Relaxed crystal structures

LaGdSiO5 (P21/c), relaxed in r2SCAN:
{"group": "P2_1/c", "cell": {"a": 9.414, "b": 7.14, "c": 6.936, "beta": 109}, "sites": [["La", "4e", 0.1157, 0.1404, 0.4076], ["Gd", "4e", 0.5241, 0.6248, 0.2305], ["Si", "4e", 0.2092, 0.5875, 0.4577], ["O", "4e", 0.2148, 0.4352, 0.6392], ["O", "4e", 0.1425, 0.4593, 0.254], ["O", "4e", 0.3868, 0.6399, 0.5071], ["O", "4e", 0.0977, 0.7618, 0.4395], ["O", "4e", 0.3915, 0.3783, 0.0522]]}

BaGd4Si3O13 (P63), relaxed in r2SCAN:
{"group": "P6_3", "cell": {"a": 9.5, "c": 7.097}, "sites": [["Ba", "2b", "1/3", "2/3", -0.0021], ["Gd", "2b", "1/3", "2/3", 0.4996], ["Gd", "6c", 0.2295, 0.993, 0.2464], ["Si", "6c", 0.3883, 0.3654, 0.2501], ["O", "6c", 0.2993, 0.4717, 0.2799], ["O", "6c", 0.5842, 0.476, 0.2158], ["O", "6c", 0.3138, 0.2421, 0.0704], ["O", "6c", 0.3445, 0.2441, 0.4308], ["O", "2a", 0, 0, 0.2657]]}

CaGd3LuSi3O13 (P63), relaxed in r2SCAN:
{"group": "P6_3", "cell": {"a": 9.412, "c": 6.81}, "sites": [["Ca", "2b", "1/3", "2/3", 0.0002], ["Lu", "2b", "1/3", "2/3", 0.4947], ["Gd", "6c", 0.234, 0.9956, 0.2457], ["Si", "6c", 0.4026, 0.3734, 0.25], ["O", "6c", 0.3268, 0.4934, 0.2652], ["O", "6c", 0.6013, 0.4701, 0.227], ["O", "6c", 0.3274, 0.2481, 0.0636], ["O", "6c", 0.3504, 0.2517, 0.439], ["O", "2a", 0, 0, 0.2622]]}

BaGd3YSi3O13 (P63), relaxed in r2SCAN:
{"group": "P6_3", "cell": {"a": 9.487, "c": 7.067}, "sites": [["Ba", "2b", "1/3", "2/3", 0.9972], ["Y", "2b", "1/3", "2/3", 0.4979], ["Gd", "6c", 0.2289, 0.9929, 0.245], ["Si", "6c", 0.3887, 0.3659, 0.2495], ["O", "6c", 0.3019, 0.4742, 0.2831], ["O", "6c", 0.5844, 0.4736, 0.2098], ["O", "6c", 0.3082, 0.2412, 0.0711], ["O", "6c", 0.3467, 0.2451, 0.431], ["O", "2a", 0, 0, 0.2708]]}

SrGd3YSi3O13 (P63), relaxed in r2SCAN:
{"group": "P6_3", "cell": {"a": 9.437, "c": 6.957}, "sites": [["Sr", "2b", "1/3", "2/3", 0.9984], ["Y", "2b", "1/3", "2/3", 0.4968], ["Gd", "6c", 0.2315, 0.9927, 0.2458], ["Si", "6c", 0.3958, 0.3688, 0.25], ["O", "6c", 0.3124, 0.4817, 0.271], ["O", "6c", 0.5937, 0.4729, 0.2223], ["O", "6c", 0.3218, 0.2445, 0.0667], ["O", "6c", 0.3484, 0.2479, 0.4355], ["O", "2a", 0, 0, 0.2632]]}

GdLuSiO5 (P21/c), relaxed in r2SCAN:
{"group": "P2_1/c", "cell": {"a": 9.129, "b": 6.857, "c": 6.687, "beta": 107.75}, "sites": [["Gd", "4e", 0.1189, 0.141, 0.4221], ["Lu", "4e", 0.5291, 0.626, 0.227], ["Si", "4e", 0.2078, 0.5907, 0.4651], ["O", "4e", 0.2139, 0.4324, 0.6529], ["O", "4e", 0.1362, 0.4543, 0.2611], ["O", "4e", 0.3902, 0.6409, 0.5102], ["O", "4e", 0.099, 0.7751, 0.4543], ["O", "4e", 0.3897, 0.3811, 0.0598]]}

GdYSiO5 (P21/c), relaxed in HSE06:
{"group": "P2_1/c", "cell": {"a": 9.135, "b": 6.951, "c": 6.723, "beta": 107.5}, "sites": [["Gd", "4e", 0.1186, 0.1427, 0.4228], ["Y", "4e", 0.5267, 0.6254, 0.2308], ["Si", "4e", 0.2041, 0.5879, 0.4652], ["O", "4e", 0.21, 0.4298, 0.65], ["O", "4e", 0.1331, 0.4553, 0.2606], ["O", "4e", 0.3867, 0.6374, 0.5101], ["O", "4e", 0.0988, 0.7721, 0.458], ["O", "4e", 0.388, 0.38, 0.0569]]}

La7Gd9Si8O40 (P1), relaxed in r2SCAN:
{"group": "P1", "cell": {"a": 9.691, "b": 9.938, "c": 9.926, "alpha": 91.83, "beta": 73.73, "gamma": 73.83}, "sites": [["La", "1a", 0.116, 0.216, 0.076], ["La", "1a", 0.1127, 0.7185, 0.5787], ["La", "1a", 0.1152, 0.5763, 0.217], ["La", "1a", 0.1134, 0.0758, 0.7182], ["La", "1a", 0.8836, 0.2835, 0.4248], ["La", "1a", 0.8847, 0.4249, 0.7838], ["La", "1a", 0.8857, 0.9237, 0.2817], ["Gd", "1a", 0.8795, 0.7809, 0.926], ["Gd", "1a", 0.5228, 0.1664, 0.5409], ["Gd", "1a", 0.5226, 0.6657, 0.0407], ["Gd", "1a", 0.5279, 0.0382, 0.1626], ["Gd", "1a", 0.5233, 0.5423, 0.6672], ["Gd", "1a", 0.4765, 0.8344, 0.4586], ["Gd", "1a", 0.4767, 0.3321, 0.9584], ["Gd", "1a", 0.4761, 0.9573, 0.8333], ["Gd", "1a", 0.475, 0.46, 0.3358], ["Si", "1a", 0.2065, 0.4209, 0.8332], ["Si", "1a", 0.2092, 0.9184, 0.3307], ["Si", "1a", 0.2086, 0.3309, 0.4188], ["Si", "1a", 0.2054, 0.8295, 0.92], ["Si", "1a", 0.7906, 0.5837, 0.1672], ["Si", "1a", 0.7891, 0.082, 0.6701], ["Si", "1a", 0.7906, 0.6713, 0.5849], ["Si", "1a", 0.7937, 0.1646, 0.0781], ["O", "1a", 0.216, 0.428, 0.9965], ["O", "1a", 0.2154, 0.9309, 0.4949], ["O", "1a", 0.2135, 0.4954, 0.4323], ["O", "1a", 0.2135, 0.9933, 0.9301], ["O", "1a", 0.7841, 0.5735, 0.003], ["O", "1a", 0.7841, 0.07, 0.5054], ["O", "1a", 0.7861, 0.5067, 0.5725], ["O", "1a", 0.7936, -0.0015, 0.0621], ["O", "1a", 0.1416, 0.2872, 0.8262], ["O", "1a", 0.1422, 0.7858, 0.3278], ["O", "1a", 0.1409, 0.3271, 0.2865], ["O", "1a", 0.1314, 0.8267, 0.792], ["O", "1a", 0.8566, 0.7172, 0.1679], ["O", "1a", 0.8566, 0.2143, 0.674], ["O", "1a", 0.8569, 0.6777, 0.7182], ["O", "1a", 0.8572, 0.1717, 0.2128], ["O", "1a", 0.3835, 0.3841, 0.7395], ["O", "1a", 0.387, 0.8797, 0.2382], ["O", "1a", 0.3869, 0.241, 0.3797], ["O", "1a", 0.3845, 0.7391, 0.8783], ["O", "1a", 0.6129, 0.6208, 0.2593], ["O", "1a", 0.6104, 0.122, 0.7603], ["O", "1a", 0.6126, 0.7613, 0.6222], ["O", "1a", 0.6148, 0.2527, 0.1165], ["O", "1a", 0.0908, 0.5569, 0.7999], ["O", "1a", 0.0973, 0.0524, 0.2905], ["O", "1a", 0.0973, 0.2898, 0.5529], ["O", "1a", 0.0986, 0.7875, 0.056], ["O", "1a", 0.9022, 0.45, 0.2079], ["O", "1a", 0.8986, 0.9478, 0.7122], ["O", "1a", 0.9012, 0.7106, 0.449], ["O", "1a", 0.9036, 0.21, 0.9464], ["O", "1a", 0.3913, 0.0195, 0.6417], ["O", "1a", 0.3928, 0.5181, 0.1421], ["O", "1a", 0.3914, 0.1386, 0.0198], ["O", "1a", 0.3908, 0.6426, 0.5209], ["O", "1a", 0.6087, 0.9805, 0.3574], ["O", "1a", 0.6078, 0.48, 0.8595], ["O", "1a", 0.6154, 0.8559, 0.9768], ["O", "1a", 0.609, 0.3593, 0.4806]]}

Gd2LuYSi2O10 (P-1), relaxed in r2SCAN:
{"group": "P-1", "cell": {"a": 9.13, "b": 6.903, "c": 6.704, "alpha": 89.91, "beta": 107.6, "gamma": 90.25}, "sites": [["Gd", "2i", 0.118, 0.142, 0.421], ["Gd", "2i", 0.1181, 0.3579, 0.9218], ["Y", "2i", 0.5264, 0.6266, 0.2301], ["Lu", "2i", 0.5296, 0.8755, 0.7288], ["Si", "2i", 0.2064, 0.591, 0.4657], ["Si", "2i", 0.2059, 0.9114, 0.963], ["O", "2i", 0.2109, 0.4314, 0.6503], ["O", "2i", 0.2119, 0.0675, 0.1512], ["O", "2i", 0.137, 0.4568, 0.2603], ["O", "2i", 0.1336, 0.0467, 0.7597], ["O", "2i", 0.3892, 0.6428, 0.5124], ["O", "2i", 0.3883, 0.8637, 0.0067], ["O", "2i", 0.0991, 0.7745, 0.4562], ["O", "2i", 0.0983, 0.7262, 0.9522], ["O", "2i", 0.3878, 0.3771, 0.0592], ["O", "2i", 0.3884, 0.1155, 0.5567]]}

Gd4Si3O12 (I-43d), relaxed in HSE06:
{"group": "I-43d", "cell": {"a": 10.112}, "sites": [["Gd", "16c", 0.0765, 0.0765, 0.0765], ["Si", "12a", 0.375, 0, 0.25], ["O", "48e", 0.0625, 0.1257, 0.2943]]}

Gd4Si3O12 (R3), relaxed in HSE06:
{"group": "R3", "cell": {"a": 14.118, "c": 8.566}, "sites": [["Gd", "3a", 0, 0, 0], ["Gd", "3a", 0, 0, 0.4513], ["Gd", "9b", 0.0402, 0.4532, 0.7717], ["Gd", "9b", 0.0536, 0.6043, 0.294], ["Si", "9b", 0.1665, 0.4627, 0.414], ["Si", "9b", 0.1682, 0.7106, 0.9128], ["O", "9b", 0.0058, 0.7191, 0.1729], ["O", "9b", 0.0221, 0.1675, 0.9113], ["O", "9b", 0.0335, 0.1424, 0.619], ["O", "9b", 0.0438, 0.9159, 0.1944], ["O", "9b", 0.0568, 0.3523, 0.3552], ["O", "9b", 0.1645, 0.3957, 0.8482], ["O", "9b", 0.1673, 0.7457, 0.4446], ["O", "9b", 0.1851, 0.719, 0.1005]]}

Gd7LuSi6O24 (R3), relaxed in HSE06:
{"group": "R3", "cell": {"a": 14.075, "c": 8.558}, "sites": [["Lu", "3a", 0, 0, 0.008], ["Gd", "3a", 0, 0, 0.4513], ["Gd", "9b", 0.0413, 0.4537, 0.7719], ["Gd", "9b", 0.053, 0.6036, 0.2909], ["Si", "9b", 0.1687, 0.4641, 0.4152], ["Si", "9b", 0.1684, 0.7108, 0.9116], ["O", "9b", 0.0074, 0.721, 0.1695], ["O", "9b", 0.0179, 0.1604, 0.9141], ["O", "9b", 0.0338, 0.1427, 0.619], ["O", "9b", 0.0421, 0.9163, 0.1918], ["O", "9b", 0.0576, 0.3529, 0.3582], ["O", "9b", 0.1628, 0.3929, 0.8505], ["O", "9b", 0.1655, 0.7447, 0.4417], ["O", "9b", 0.1852, 0.718, 0.0994]]}

Gd3LuMgSi3O13 (P63), relaxed in HSE06:
{"group": "P6_3", "cell": {"a": 9.343, "c": 6.642}, "sites": [["Lu", "2b", "1/3", "2/3", -0.0082], ["Mg", "2b", "1/3", "2/3", 0.4809], ["Gd", "6c", 0.2332, 0.9957, 0.2391], ["Si", "6c", 0.4092, 0.3794, 0.2433], ["O", "6c", 0.3392, 0.5052, 0.2586], ["O", "6c", 0.6072, 0.4673, 0.2109], ["O", "6c", 0.3047, 0.2424, 0.07], ["O", "6c", 0.3769, 0.2668, 0.444], ["O", "2a", 0, 0, 0.2958]]}

Gd7ScSi6O24 (R3), relaxed in r2SCAN:
{"group": "R3", "cell": {"a": 13.977, "c": 8.515}, "sites": [["Sc", "3a", 0, 0, 0.017], ["Gd", "3a", 0, 0, 0.4483], ["Gd", "9b", 0.0415, 0.4557, 0.7724], ["Gd", "9b", 0.0511, 0.6005, 0.2877], ["Si", "9b", 0.1718, 0.4658, 0.4177], ["Si", "9b", 0.1688, 0.7105, 0.9084], ["O", "9b", 0.0131, 0.7263, 0.1645], ["O", "9b", 0.0149, 0.1529, 0.9178], ["O", "9b", 0.0336, 0.1437, 0.6177], ["O", "9b", 0.0414, 0.9189, 0.1891], ["O", "9b", 0.0599, 0.3507, 0.3658], ["O", "9b", 0.1619, 0.389, 0.8477], ["O", "9b", 0.1632, 0.7396, 0.4408], ["O", "9b", 0.1866, 0.7176, 0.0968]]}
